Relaxed structures: P63/mmc C(0001) on P-3m1 MgBr2(0001)

7 cells of C(0001) on 3 of MgBr2(0001), with [5-4-10] along [1-100]; the film is strained by +1.9% and +1.9% in the plane and +0.4% along its normal. The learned potential PET-MAD placed the film on the substrate, for up to three pairs of terminations. DFT then relaxed up to 6 Å on each side of the interface, with the rest of the substrate held and the rest of the film rigid, and the same atoms of each slab alone.

The interface (Br18C56Mg9), relaxed in r2SCAN+rVV10:
83
Lattice="0 6.6227 0 -5.7354 -3.3114 0 0 0 43.2" pbc="T T F"
Br -3.821 -2.206 6.844
Br -5.733 1.105 6.844
Br -1.91 1.105 6.844
Mg -3.823 0.002 8.347
Mg 0 0.002 8.347
Mg -1.912 3.314 8.347
Br -5.733 -1.103 9.841
Br -1.909 -1.103 9.841
Br -3.821 2.209 9.841
Br -3.824 -2.208 13.101
Br -1.912 1.104 13.101
Br 0 4.415 13.101
Mg -3.824 0 14.599
Mg 0 0 14.599
Mg -1.912 3.311 14.599
Br -1.912 -1.104 16.096
Br -3.824 2.208 16.096
Br 0 2.208 16.096
Br -1.929 1.072 19.375
Br -3.843 4.39 19.381
Br -0.022 4.387 19.373
Mg -3.844 -0.024 20.877
Mg -1.931 3.281 20.875
Mg -0.021 6.592 20.878
Br -3.843 2.183 22.382
Br -0.018 2.179 22.376
Br -1.935 5.487 22.377
C -5.43 -2.796 25.869
C -5.704 -1.377 25.873
C -3.246 -0.904 25.864
C -4.61 -0.429 25.868
C -0.789 -0.431 25.864
C -2.153 0.044 25.865
C -4.885 0.989 25.868
C -2.427 1.462 25.869
C -3.792 1.936 25.875
C -1.333 2.41 25.87
C -4.064 3.354 25.87
C -1.607 3.828 25.866
C -2.971 4.302 25.865
C -0.513 4.774 25.867
C -5.454 -2.803 29.241
C -4.361 -1.855 29.239
C -4.633 -0.437 29.242
C -2.176 0.036 29.242
C -3.54 0.511 29.239
C -1.083 0.984 29.24
C -3.814 1.929 29.242
C -5.179 2.402 29.24
C -1.357 2.402 29.242
C -2.721 2.876 29.239
C -0.263 3.349 29.24
C -2.996 4.294 29.242
C -0.537 4.767 29.243
C -1.902 5.241 29.24
C -5.365 -2.807 32.599
C -5.638 -1.388 32.599
C -3.18 -0.915 32.599
C -4.546 -0.442 32.599
C -2.088 0.032 32.599
C -4.819 0.978 32.599
C -2.361 1.451 32.599
C -3.726 1.924 32.599
C -1.268 2.397 32.599
C -3.999 3.343 32.599
C -1.541 3.816 32.599
C -2.907 4.289 32.599
C -0.449 4.762 32.599
C -0.722 6.181 32.599
C -5.355 -2.802 36.13
C -4.262 -1.856 36.13
C -4.535 -0.437 36.13
C -2.077 0.036 36.13
C -3.443 0.509 36.13
C -0.985 0.982 36.13
C -3.716 1.928 36.13
C -5.082 2.402 36.13
C -1.258 2.401 36.13
C -2.624 2.875 36.13
C -0.166 3.348 36.13
C -2.897 4.294 36.13
C -0.439 4.767 36.13
C -1.804 5.24 36.13
